Relaxed structures from a DFT study of interstitial H at the 1/2⟨111⟩ screw dislocation in W (Im-3m)

They can include metastable forms and reference structures, such as a clean host or a free molecule. Learned potentials proposed many of the starting structures, and made any amorphous part.

The defect in the dipole's cell (HW693), relaxed in PBEsol with the first 492 atoms held:
694
Lattice="27.0911 -24.573 1.3645 27.0911 24.573 -1.3645 0 0 8.1959" pbc="T T T"
W 27.739 21.22 -1.048
W 14.846 12.286 -0.56
W 38.057 12.286 -0.622
W 18.725 10.058 -0.394
W 34.188 10.056 -0.444
W 18.725 14.513 -0.394
W 34.188 14.516 -0.444
W 18.73 5.598 -0.292
W 22.596 7.825 -0.271
W 30.321 7.82 -0.297
W 26.46 10.053 -0.285
W 22.595 12.285 -0.315
W 30.324 12.285 -0.341
W 26.46 14.517 -0.285
W 22.596 16.746 -0.27
W 30.321 16.75 -0.297
W 26.457 5.587 -0.202
W 26.457 18.983 -0.201
W 30.312 21.222 -0.164
W 18.73 1.13 -0.056
W 9.648 3.382 -0.082
W 22.593 3.359 -0.137
W 26.447 1.117 -0.048
W 26.448 23.455 -0.047
W 9.663 7.834 0.073
W 18.719 -3.354 0.215
W 14.889 -1.138 0.218
W 13.558 5.616 0.33
W 13.552 10.061 0.293
W 4.501 -1.111 0.377
W 50.966 -1.122 0.412
W 36.767 10.057 0.356
W 36.767 14.515 0.355
W 14.84 -5.6 0.491
W 8.349 1.134 0.536
W 17.436 7.83 0.506
W 17.432 12.285 0.46
W 32.9 12.285 0.502
W 32.897 16.749 0.546
W 4.494 3.365 0.618
W 21.306 10.056 0.584
W 29.036 10.053 0.603
W 25.172 12.285 0.616
W 21.306 14.514 0.584
W 29.035 14.518 0.603
W 13.577 1.143 0.677
W 17.444 3.369 0.681
W 21.307 5.595 0.679
W 47.09 5.589 0.723
W 25.172 7.822 0.658
W 25.172 16.748 0.659
W 21.307 18.976 0.68
W 29.031 18.985 0.689
W 10.966 -7.831 0.756
W 10.956 -3.378 0.835
W 25.167 3.355 0.781
W 25.166 21.217 0.783
W 21.302 1.125 0.865
W 8.365 5.604 0.854
W 43.219 7.826 0.924
W 7.092 -5.594 1.009
W 17.446 -1.116 1.026
W 25.157 -1.118 0.955
W 25.147 -18.984 1.107
W 25.147 -5.588 1.108
W 21.292 -3.351 1.072
W 12.257 3.415 1.137
W 12.257 7.837 1.137
W 39.348 10.059 1.138
W 32.874 -18.973 1.198
W 21.283 -16.751 1.203
W 29.008 -16.746 1.177
W 25.144 -14.517 1.191
W 21.28 -12.286 1.248
W 29.009 -12.286 1.222
W 25.144 -10.054 1.192
W 21.283 -7.821 1.204
W 49.684 -3.36 1.23
W 7.067 -1.116 1.246
W 32.879 -14.514 1.3
W 17.422 -5.593 1.263
W 16.141 10.059 1.327
W 35.477 12.286 1.317
W 17.416 -14.516 1.35
W 17.416 -10.056 1.35
W 13.556 -3.378 1.437
W 3.211 1.126 1.408
W 49.675 1.114 1.422
W 16.149 5.603 1.419
W 35.476 16.746 1.351
W 13.547 -12.287 1.528
W 13.547 -7.831 1.515
W 20.017 7.828 1.501
W 23.884 10.054 1.53
W 31.611 10.053 1.461
W 20.015 12.285 1.454
W 27.748 12.285 1.518
W 23.884 14.516 1.531
W 31.611 14.518 1.461
W 20.017 16.743 1.502
W 10.935 1.141 1.594
W 7.069 3.37 1.591
W 23.882 5.591 1.617
W 27.747 7.82 1.56
W 27.747 16.75 1.561
W 23.882 18.98 1.618
W 31.605 18.983 1.552
W 16.163 1.133 1.737
W 20.019 3.365 1.655
W 27.739 21.22 1.684
W 9.673 -5.6 1.781
W 23.876 1.121 1.778
W 27.728 -23.452 1.859
W 20.012 -1.111 1.896
W 10.956 5.617 1.943
W 41.928 10.058 1.919
W 23.865 -21.221 1.955
W 27.721 -18.98 2.021
W 23.865 -3.352 1.955
W 23.857 -16.751 2.078
W 31.587 -16.744 2.137
W 27.72 -14.516 2.108
W 23.856 -12.286 2.12
W 27.72 -10.055 2.108
W 23.857 -7.821 2.079
W 19.999 -5.588 2.088
W 5.793 -3.355 2.058
W 16.145 -3.365 2.138
W 9.624 -1.138 2.056
W 38.057 12.286 2.11
W 19.993 -14.518 2.177
W 31.589 -12.286 2.185
W 19.993 -10.054 2.177
W 1.929 -1.114 2.218
W 48.393 -1.127 2.232
W 14.85 7.834 2.201
W 14.846 12.286 2.172
W 35.463 -14.513 2.311
W 16.127 -12.286 2.321
W 16.128 -7.826 2.288
W 5.783 1.13 2.329
W 52.247 1.117 2.321
W 18.725 10.058 2.338
W 34.188 10.056 2.288
W 18.725 14.513 2.338
W 34.188 14.516 2.288
W 14.865 3.382 2.354
W 48.383 3.351 2.439
W 18.73 5.598 2.44
W 30.321 7.82 2.435
W 26.46 10.053 2.447
W 22.595 12.285 2.417
W 30.324 12.285 2.391
W 26.46 14.517 2.447
W 30.321 16.75 2.435
W 12.256 -10.059 2.502
W 12.257 -5.603 2.502
W 12.258 -1.144 2.499
W 26.457 5.587 2.53
W 22.596 7.825 2.461
W 22.596 16.746 2.462
W 26.457 18.983 2.531
W 9.648 3.382 2.65
W 22.593 3.359 2.595
W 30.312 21.222 2.568
W 18.73 1.13 2.676
W 26.447 1.117 2.684
W 26.448 23.455 2.685
W 22.584 -1.114 2.787
W 9.663 7.834 2.805
W 26.437 -21.217 2.856
W 8.368 -3.366 2.867
W 18.719 -3.354 2.947
W 22.573 -18.986 2.95
W 30.297 -18.976 2.959
W 26.432 -16.749 2.979
W 22.568 -14.518 3.035
W 26.432 -12.285 3.023
W 22.568 -10.053 3.035
W 26.432 -7.823 2.98
W 22.573 -5.587 2.95
W 14.889 -1.138 2.95
W 13.552 10.061 3.025
W 18.707 -16.75 3.093
W 34.168 -16.743 3.132
W 30.298 -14.515 3.054
W 18.704 -12.286 3.137
W 18.707 -7.823 3.093
W 4.501 -1.111 3.109
W 50.966 -1.122 3.144
W 13.558 5.616 3.062
W 36.767 10.057 3.088
W 36.767 14.515 3.087
W 34.172 -12.286 3.178
W 14.84 -5.6 3.223
W 17.436 7.83 3.238
W 17.432 12.285 3.192
W 32.9 12.285 3.234
W 38.052 -14.512 3.345
W 14.837 -10.058 3.283
W 8.349 1.134 3.268
W 21.306 10.056 3.316
W 29.036 10.053 3.335
W 25.172 12.285 3.348
W 21.306 14.514 3.316
W 29.035 14.518 3.335
W 32.897 16.749 3.278
W 13.577 1.143 3.409
W 4.494 3.365 3.35
W 17.444 3.369 3.413
W 21.307 5.595 3.411
W 25.172 7.822 3.39
W 25.172 16.748 3.391
W 21.307 18.976 3.412
W 29.031 18.985 3.421
W 10.966 -7.831 3.488
W 25.167 3.355 3.513
W 47.09 5.589 3.455
W 25.166 21.217 3.515
W 10.956 -3.378 3.567
W 21.302 1.125 3.597
W 8.365 5.604 3.586
W 7.092 -5.594 3.741
W 25.157 -1.118 3.687
W 43.219 7.826 3.656
W 29.011 -21.213 3.774
W 25.147 -18.984 3.839
W 25.147 -5.588 3.84
W 21.292 -3.351 3.804
W 17.446 -1.116 3.758
W 32.874 -18.973 3.93
W 21.283 -16.751 3.935
W 29.008 -16.746 3.909
W 25.144 -14.517 3.923
W 25.144 -10.054 3.924
W 21.283 -7.821 3.936
W 12.257 3.415 3.869
W 12.257 7.837 3.869
W 39.348 10.059 3.87
W 32.879 -14.514 4.032
W 21.28 -12.286 3.98
W 29.009 -12.286 3.954
W 17.422 -5.593 3.995
W 49.684 -3.36 3.962
W 7.067 -1.116 3.978
W 35.477 12.286 4.049
W 17.416 -14.516 4.082
W 17.416 -10.056 4.082
W 3.211 1.126 4.14
W 16.141 10.059 4.059
W 35.476 16.746 4.083
W 13.547 -7.831 4.247
W 13.556 -3.378 4.169
W 49.675 1.114 4.154
W 16.149 5.603 4.151
W 20.017 7.828 4.233
W 31.611 10.053 4.193
W 20.015 12.285 4.186
W 31.611 14.518 4.193
W 20.017 16.743 4.234
W 13.547 -12.287 4.26
W 10.935 1.141 4.326
W 7.069 3.37 4.323
W 23.882 5.591 4.349
W 27.747 7.82 4.292
W 23.884 10.054 4.262
W 27.748 12.285 4.25
W 23.884 14.516 4.263
W 27.747 16.75 4.293
W 31.605 18.983 4.283
W 20.019 3.365 4.387
W 23.882 18.98 4.35
W 27.739 21.22 4.416
W 9.673 -5.6 4.513
W 16.163 1.133 4.469
W 23.876 1.121 4.51
W 27.728 -23.452 4.591
W 20.012 -1.111 4.628
W 23.865 -21.221 4.687
W 23.865 -3.352 4.687
W 10.956 5.617 4.675
W 41.928 10.058 4.651
W 27.721 -18.98 4.753
W 23.857 -16.751 4.81
W 27.72 -14.516 4.84
W 27.72 -10.055 4.84
W 23.857 -7.821 4.811
W 19.999 -5.588 4.82
W 5.793 -3.355 4.79
W 9.624 -1.138 4.788
W 38.057 12.286 4.842
W 31.587 -16.744 4.869
W 19.993 -14.518 4.909
W 23.856 -12.286 4.852
W 31.589 -12.286 4.917
W 19.993 -10.054 4.909
W 16.145 -3.365 4.87
W 14.85 7.834 4.933
W 14.846 12.286 4.904
W 35.463 -14.513 5.043
W 16.128 -7.827 5.02
W 1.929 -1.114 4.95
W 48.393 -1.127 4.964
W 34.188 10.056 5.02
W 34.188 14.516 5.02
W 16.127 -12.286 5.053
W 5.783 1.13 5.061
W 52.247 1.117 5.053
W 14.865 3.382 5.086
W 18.725 10.058 5.07
W 22.595 12.285 5.149
W 30.324 12.285 5.123
W 18.725 14.513 5.07
W 12.256 -10.059 5.234
W 12.257 -5.603 5.234
W 12.258 -1.144 5.231
W 48.383 3.351 5.171
W 18.73 5.598 5.172
W 22.596 7.825 5.193
W 30.321 7.82 5.167
W 26.46 10.053 5.179
W 26.46 14.517 5.179
W 22.596 16.746 5.194
W 30.321 16.75 5.167
W 22.593 3.359 5.327
W 26.457 5.587 5.262
W 26.457 18.983 5.263
W 30.312 21.222 5.3
W 18.73 1.13 5.408
W 26.447 1.117 5.416
W 9.648 3.382 5.382
W 26.448 23.455 5.417
W 22.584 -1.114 5.519
W 9.663 7.834 5.537
W 26.437 -21.217 5.588
W 8.368 -3.366 5.599
W 22.573 -18.986 5.682
W 30.297 -18.976 5.691
W 26.432 -16.749 5.711
W 26.432 -7.823 5.712
W 22.573 -5.587 5.682
W 18.719 -3.354 5.679
W 14.889 -1.138 5.682
W 18.707 -16.75 5.825
W 22.568 -14.518 5.767
W 30.298 -14.515 5.786
W 26.432 -12.285 5.755
W 22.568 -10.053 5.767
W 18.707 -7.823 5.825
W 4.501 -1.111 5.841
W 13.558 5.616 5.794
W 13.552 10.061 5.757
W 36.767 10.057 5.819
W 36.767 14.515 5.819
W 34.168 -16.743 5.864
W 18.704 -12.286 5.869
W 34.172 -12.286 5.91
W 50.966 -1.122 5.876
W 17.432 12.285 5.924
W 14.837 -10.058 6.015
W 14.84 -5.6 5.955
W 8.349 1.134 6
W 17.436 7.83 5.97
W 21.306 10.056 6.048
W 32.9 12.285 5.966
W 21.306 14.514 6.048
W 32.897 16.749 6.01
W 38.052 -14.512 6.077
W 13.577 1.143 6.141
W 4.494 3.365 6.082
W 17.444 3.369 6.145
W 21.307 5.595 6.143
W 25.172 7.822 6.122
W 29.036 10.053 6.067
W 25.172 12.285 6.08
W 29.035 14.518 6.067
W 25.172 16.748 6.123
W 21.307 18.976 6.144
W 10.966 -7.831 6.22
W 25.167 3.355 6.245
W 47.09 5.589 6.187
W 29.031 18.985 6.153
W 25.166 21.217 6.247
W 10.956 -3.378 6.299
W 21.302 1.125 6.329
W 8.365 5.604 6.318
W 25.157 -1.118 6.419
W 43.219 7.826 6.388
W 29.011 -21.213 6.506
W 7.092 -5.594 6.473
W 21.292 -3.351 6.536
W 17.446 -1.116 6.49
W 25.147 -18.984 6.571
W 29.008 -16.746 6.641
W 25.147 -5.588 6.572
W 12.257 3.415 6.601
W 12.257 7.837 6.601
W 39.348 10.059 6.602
W 32.874 -18.973 6.662
W 21.283 -16.751 6.667
W 25.144 -14.517 6.655
W 21.28 -12.286 6.712
W 29.009 -12.286 6.686
W 25.144 -10.054 6.655
W 21.283 -7.821 6.668
W 17.422 -5.593 6.727
W 49.684 -3.36 6.693
W 7.067 -1.116 6.71
W 17.416 -14.516 6.814
W 32.879 -14.514 6.764
W 17.416 -10.056 6.814
W 16.141 10.059 6.791
W 35.477 12.286 6.781
W 35.476 16.746 6.815
W 13.556 -3.378 6.901
W 3.211 1.126 6.872
W 49.675 1.114 6.886
W 16.149 5.603 6.883
W 31.611 10.053 6.925
W 20.015 12.285 6.918
W 31.611 14.518 6.926
W 13.547 -12.287 6.992
W 13.547 -7.831 6.979
W 20.017 7.828 6.965
W 27.747 7.82 7.024
W 23.884 10.054 6.994
W 27.748 12.285 6.982
W 23.884 14.516 6.995
W 20.017 16.743 6.966
W 27.747 16.75 7.025
W 31.605 18.983 7.016
W 10.935 1.141 7.058
W 7.069 3.37 7.055
W 20.019 3.365 7.119
W 23.882 5.591 7.081
W 23.882 18.98 7.082
W 9.673 -5.6 7.245
W 16.163 1.133 7.201
W 23.876 1.121 7.242
W 27.728 -23.452 7.323
W 23.865 -21.221 7.419
W 23.865 -3.352 7.419
W 20.012 -1.111 7.36
W 10.956 5.617 7.407
W 41.928 10.058 7.383
W 27.721 -18.98 7.485
W 23.857 -16.751 7.542
W 23.857 -7.821 7.543
W 5.793 -3.355 7.522
W 9.624 -1.138 7.52
W 31.587 -16.744 7.601
W 19.993 -14.518 7.641
W 27.72 -14.516 7.572
W 23.856 -12.286 7.584
W 31.589 -12.286 7.649
W 19.993 -10.054 7.641
W 27.72 -10.055 7.572
W 19.999 -5.588 7.552
W 16.145 -3.365 7.602
W 1.929 -1.114 7.682
W 48.393 -1.127 7.696
W 14.85 7.834 7.665
W 35.463 -14.513 7.775
W 16.127 -12.286 7.785
W 16.128 -7.827 7.752
W 5.783 1.13 7.793
W 52.247 1.117 7.785
W 14.865 3.382 7.819
W 48.383 3.351 7.903
W 12.256 -10.059 7.966
W 12.257 -5.603 7.966
W 12.258 -1.144 7.963
W 26.437 -21.217 8.32
W 8.368 -3.366 8.331
W 22.584 -1.114 8.251
W 22.573 -18.986 8.414
W 30.297 -18.976 8.423
W 26.432 -16.749 8.443
W 26.432 -7.823 8.444
W 22.573 -5.587 8.414
W 22.568 -14.518 8.499
W 30.298 -14.515 8.518
W 26.432 -12.285 8.487
W 22.568 -10.053 8.499
W 18.707 -16.75 8.557
W 34.168 -16.743 8.596
W 18.704 -12.286 8.601
W 34.172 -12.286 8.642
W 18.707 -7.823 8.557
W 14.837 -10.058 8.748
W 38.052 -14.512 8.809
W 29.011 -21.213 9.238
W 30.309 3.353 -0.167
W 44.513 5.593 -0.101
W 40.647 3.379 0.075
W 34.166 -3.371 0.228
W 40.639 7.831 0.151
W 47.111 -3.366 0.291
W 38.09 -1.154 0.327
W 43.256 -1.135 0.373
W 36.764 5.603 0.414
W 47.103 1.111 0.531
W 32.897 7.825 0.545
W 38.052 -10.065 0.618
W 38.053 -5.629 0.592
W 36.711 1.139 0.668
W 32.881 3.36 0.689
W 29.03 5.587 0.688
W 41.944 -7.838 0.839
W 43.237 3.365 0.774
W 29.019 1.114 0.85
W 29.011 -3.36 1.044
W 41.964 -3.386 0.996
W 32.872 -1.128 0.956
W 45.823 -5.601 1.075
W 39.347 5.605 1.139
W 29.008 -7.826 1.178
W 32.874 -5.601 1.204
W 39.338 1.148 1.151
W 32.878 -10.059 1.303
W 36.746 -3.402 1.31
W 45.822 -1.131 1.311
W 16.142 14.511 1.33
W 36.754 -7.84 1.446
W 35.476 7.828 1.35
W 36.759 -12.288 1.469
W 35.458 3.37 1.495
W 31.603 5.59 1.55
W 41.979 1.138 1.585
W 45.811 3.354 1.582
W 40.644 -10.065 1.661
W 40.653 -5.622 1.706
W 31.59 1.114 1.739
W 27.738 3.352 1.682
W 44.528 -7.833 1.873
W 27.728 -1.122 1.86
W 35.449 -1.133 1.892
W 41.931 5.6 1.859
W 27.722 -5.592 2.022
W 31.587 -3.365 1.982
W 40.682 -1.145 2.046
W 31.587 -7.828 2.141
W 44.537 -3.371 2.05
W 38.058 7.832 2.124
W 35.457 -5.608 2.232
W 38.045 3.382 2.2
W 35.463 -10.062 2.315
W 44.537 1.116 2.394
W 34.181 5.596 2.374
W 39.348 -12.289 2.503
W 39.35 -7.842 2.509
W 39.354 -3.419 2.519
W 34.157 1.118 2.605
W 30.31 3.352 2.565
W 44.513 5.593 2.631
W 43.243 -5.607 2.79
W 30.301 -1.125 2.77
W 40.649 3.38 2.806
W 26.437 -3.356 2.857
W 40.639 7.831 2.883
W 30.297 -5.596 2.961
W 34.162 -3.369 2.96
W 47.111 -3.366 3.023
W 38.04 -1.138 2.97
W 30.298 -10.057 3.056
W 34.168 -7.832 3.139
W 43.258 -1.135 3.105
W 36.764 5.604 3.146
W 38.052 -10.065 3.35
W 38.048 -5.62 3.32
W 47.104 1.111 3.263
W 32.897 7.824 3.277
W 36.716 1.145 3.407
W 32.883 3.357 3.42
W 29.03 5.587 3.419
W 43.236 3.365 3.506
W 41.944 -7.838 3.571
W 29.018 1.114 3.582
W 41.959 -3.387 3.727
W 32.871 -1.127 3.686
W 45.823 -5.601 3.807
W 29.012 -3.36 3.775
W 29.008 -7.825 3.91
W 32.875 -5.598 3.936
W 39.348 1.156 3.88
W 39.348 5.605 3.87
W 32.878 -10.059 4.035
W 36.744 -3.377 4.032
W 45.822 -1.131 4.043
W 35.476 7.828 4.082
W 16.142 14.511 4.062
W 36.759 -12.288 4.201
W 36.755 -7.838 4.177
W 35.457 3.372 4.226
W 41.981 1.136 4.316
W 45.811 3.354 4.314
W 31.604 5.59 4.282
W 40.644 -10.065 4.393
W 40.652 -5.621 4.437
W 27.738 3.352 4.415
W 31.587 1.113 4.47
W 44.529 -7.833 4.605
W 27.728 -1.122 4.592
W 35.428 -1.119 4.615
W 41.931 5.6 4.591
W 31.584 -3.364 4.714
W 27.722 -5.592 4.754
W 44.537 -3.372 4.782
W 40.67 -1.15 4.775
W 31.587 -7.828 4.872
W 38.048 3.387 4.931
W 38.058 7.832 4.856
W 35.464 -10.062 5.046
W 35.457 -5.607 4.962
W 44.538 1.116 5.126
W 34.181 5.596 5.106
W 39.348 -12.289 5.235
W 39.352 -7.845 5.24
W 39.345 -3.419 5.257
W 34.151 1.128 5.333
W 30.31 3.352 5.297
W 44.513 5.593 5.363
W 43.243 -5.607 5.522
W 30.298 -1.125 5.501
W 40.647 3.378 5.538
W 26.437 -3.356 5.589
W 38.05 -1.085 5.614
W 40.639 7.831 5.615
W 30.296 -5.596 5.693
W 34.162 -3.365 5.693
W 30.298 -10.057 5.788
W 47.111 -3.366 5.755
W 43.256 -1.135 5.836
W 34.167 -7.833 5.87
W 36.764 5.604 5.878
W 47.103 1.111 5.995
W 32.897 7.824 6.009
W 38.053 -10.066 6.081
W 38.055 -5.636 6.051
W 36.71 1.171 6.129
W 32.881 3.36 6.152
W 43.236 3.365 6.238
W 29.03 5.587 6.151
W 41.944 -7.839 6.302
W 29.017 1.114 6.314
W 32.86 -1.125 6.417
W 45.823 -5.601 6.539
W 29.011 -3.36 6.507
W 41.961 -3.386 6.456
W 29.008 -7.826 6.642
W 39.341 1.147 6.621
W 39.348 5.606 6.603
W 32.874 -5.599 6.666
W 32.878 -10.059 6.766
W 36.743 -3.451 6.768
W 45.822 -1.131 6.776
W 35.476 7.828 6.814
W 16.142 14.511 6.794
W 36.758 -12.289 6.933
W 36.755 -7.842 6.909
W 41.98 1.137 7.048
W 35.454 3.375 6.959
W 45.811 3.354 7.046
W 31.603 5.59 7.014
W 40.645 -10.065 7.125
H 37.105 -1.675 7.068
W 27.738 3.352 7.147
W 40.655 -5.626 7.169
W 31.586 1.115 7.202
W 44.529 -7.833 7.337
W 27.728 -1.122 7.325
W 41.931 5.6 7.323
W 31.585 -3.365 7.447
W 35.385 -1.097 7.352
W 27.722 -5.592 7.486
W 44.537 -3.371 7.514
W 40.671 -1.147 7.502
W 31.587 -7.829 7.604
W 38.058 7.832 7.588
W 35.453 -5.62 7.697
W 38.047 3.384 7.667
W 35.463 -10.064 7.779
W 34.181 5.597 7.839
W 44.537 1.116 7.858
W 39.348 -12.288 7.967
W 39.351 -7.845 7.973
W 39.373 -3.437 7.991
W 34.147 1.133 8.07
W 30.3 -1.125 8.235
W 43.243 -5.607 8.254
W 26.438 -3.356 8.321
W 30.297 -5.596 8.425
W 30.298 -10.057 8.52
W 34.167 -7.835 8.604

The defect in the perfect supercell (HW216), relaxed in PBEsol with the first 18 atoms held:
217
Lattice="20.6059 0 -0.9107 11.5908 20.0759 0 0 0 8.1959" pbc="T T T"
W 19.318 15.615 0
W 25.757 13.384 0.911
W 21.894 15.615 0.911
W 9.015 11.153 1.821
W 12.879 13.384 1.821
W 20.606 17.845 1.821
W 19.318 15.615 2.732
W 25.757 13.384 3.643
W 21.894 15.615 3.643
W 9.015 11.153 4.553
W 12.879 13.384 4.553
W 20.606 17.845 4.553
W 19.318 15.615 5.464
W 25.757 13.384 6.375
W 21.894 15.615 6.375
W 9.015 11.153 7.285
W 12.879 13.384 7.285
W 20.606 17.845 7.285
W 7.728 -0.001 0
W 15.454 -0.002 0.001
W 3.865 2.23 0
W 11.59 2.23 0
W 19.322 2.224 -0.007
W 7.728 4.461 0
W 15.441 4.463 -0.005
W 11.589 6.693 0
W 19.322 6.698 -0.001
W 7.728 8.923 0
W 15.453 8.926 0.001
W 23.184 8.927 -0.002
W 11.59 11.154 0
W 19.319 11.156 0
W 7.727 13.383 0
W 15.455 13.385 0
W 23.182 13.385 0
W 11.591 15.613 0
W 27.045 15.613 0
W 15.456 17.844 -0.001
W 23.181 17.845 0
W 11.592 20.072 -0.001
W 10.302 -0.001 0.911
W 6.441 2.23 0.91
W 14.163 2.23 0.91
W 2.583 4.463 0.909
W 10.302 4.461 0.911
W 17.995 4.481 0.865
W 6.441 6.693 0.91
W 14.163 6.695 0.91
W 21.904 6.704 0.906
W 10.303 8.923 0.911
W 18.029 8.926 0.91
W 6.44 11.154 0.91
W 14.166 11.155 0.911
W 21.895 11.156 0.91
W 10.303 13.383 0.91
W 18.03 13.385 0.91
W 14.167 15.614 0.91
W 10.304 17.841 0.91
W 18.031 17.845 0.911
W 25.757 17.844 0.911
W 14.169 20.073 0.91
W 29.619 20.07 0.91
W 5.153 -0.001 1.821
W 12.878 -0.001 1.822
W 1.293 2.224 1.821
W 9.015 2.23 1.821
W 16.731 2.224 1.822
W 5.156 4.462 1.821
W 12.874 4.462 1.821
W 20.668 4.483 1.805
W 9.015 6.693 1.821
W 16.737 6.698 1.824
W 5.154 8.925 1.821
W 12.877 8.925 1.821
W 20.608 8.927 1.821
W 16.742 11.155 1.821
W 24.47 11.155 1.821
W 20.606 13.386 1.821
W 9.015 15.613 1.822
W 16.743 15.615 1.821
W 24.469 15.614 1.821
W 12.881 17.841 1.82
W 28.332 17.842 1.822
H 19.003 3.901 2.279
W 7.728 -0.001 2.732
W 3.868 2.23 2.731
W 11.59 2.23 2.732
W 19.33 2.166 2.748
W 7.729 4.461 2.732
W 15.447 4.463 2.729
W 3.869 6.695 2.731
W 11.589 6.693 2.732
W 19.319 6.705 2.732
W 7.728 8.924 2.732
W 15.453 8.927 2.732
W 23.184 8.926 2.732
W 11.59 11.154 2.732
W 19.318 11.156 2.732
W 7.727 13.383 2.732
W 15.455 13.385 2.732
W 23.182 13.385 2.732
W 11.592 15.612 2.732
W 27.045 15.613 2.732
W 15.456 17.844 2.732
W 23.181 17.845 2.732
W 11.597 20.062 2.729
W 27.043 20.073 2.733
W 10.303 -0.001 3.643
W 6.442 2.23 3.643
W 14.163 2.231 3.644
W 2.591 4.463 3.645
W 10.302 4.462 3.642
W 6.442 6.693 3.643
W 14.163 6.694 3.643
W 21.898 6.697 3.643
W 10.302 8.924 3.642
W 18.029 8.928 3.644
W 6.44 11.154 3.643
W 14.166 11.155 3.643
W 21.894 11.155 3.642
W 10.303 13.383 3.643
W 18.03 13.385 3.643
W 14.168 15.614 3.643
W 10.303 17.839 3.643
W 18.031 17.845 3.643
W 25.756 17.844 3.643
W 14.17 20.073 3.644
W 29.617 20.062 3.647
W 17.994 4.483 3.689
W 5.153 -0.001 4.553
W 12.878 -0.001 4.554
W 1.295 2.23 4.554
W 9.015 2.23 4.553
W 16.739 2.225 4.554
W 5.156 4.461 4.555
W 12.876 4.462 4.552
W 20.614 4.462 4.56
W 9.015 6.693 4.553
W 16.734 6.704 4.558
W 5.153 8.924 4.553
W 12.877 8.925 4.553
W 20.607 8.925 4.553
W 16.742 11.156 4.554
W 24.47 11.155 4.553
W 20.606 13.385 4.553
W 9.015 15.611 4.554
W 16.743 15.614 4.553
W 24.469 15.614 4.554
W 12.88 17.842 4.553
W 28.331 17.841 4.555
W 7.728 -0.001 5.464
W 3.867 2.23 5.465
W 11.59 2.23 5.464
W 19.317 2.23 5.468
W 7.728 4.462 5.464
W 15.448 4.463 5.465
W 3.867 6.694 5.464
W 11.589 6.693 5.463
W 19.319 6.698 5.466
W 7.728 8.923 5.464
W 15.452 8.928 5.465
W 23.183 8.925 5.463
W 11.591 11.154 5.464
W 19.318 11.156 5.464
W 7.727 13.383 5.464
W 15.455 13.385 5.464
W 23.182 13.385 5.464
W 11.591 15.613 5.464
W 27.045 15.613 5.465
W 15.456 17.844 5.464
W 23.181 17.845 5.464
W 11.594 20.07 5.466
W 27.043 20.073 5.465
W 2.577 -0.001 6.374
W 10.303 -0.001 6.375
W 6.441 2.23 6.375
W 14.165 2.23 6.374
W 2.579 4.462 6.376
W 10.302 4.462 6.374
W 18.026 4.464 6.375
W 6.441 6.693 6.375
W 14.162 6.695 6.375
W 21.896 6.694 6.372
W 10.302 8.924 6.374
W 18.03 8.926 6.375
W 6.44 11.154 6.374
W 14.166 11.155 6.375
W 21.894 11.155 6.374
W 10.303 13.383 6.375
W 18.03 13.385 6.375
W 14.167 15.614 6.374
W 10.303 17.841 6.376
W 18.031 17.845 6.375
W 25.757 17.844 6.376
W 29.621 20.073 6.377
W 5.153 -0.001 7.285
W 12.878 -0.001 7.286
W 1.291 2.229 7.286
W 9.015 2.23 7.285
W 16.738 2.228 7.284
W 5.154 4.462 7.285
W 12.874 4.462 7.284
W 20.607 4.463 7.282
W 9.015 6.692 7.285
W 16.738 6.698 7.285
W 5.153 8.924 7.285
W 12.877 8.924 7.285
W 20.608 8.927 7.284
W 16.742 11.155 7.285
W 24.471 11.155 7.285
W 20.606 13.385 7.285
W 9.015 15.612 7.286
W 16.743 15.615 7.285
W 24.469 15.614 7.286
W 12.88 17.843 7.285
W 28.333 17.842 7.286
W 3.867 6.694 8.195
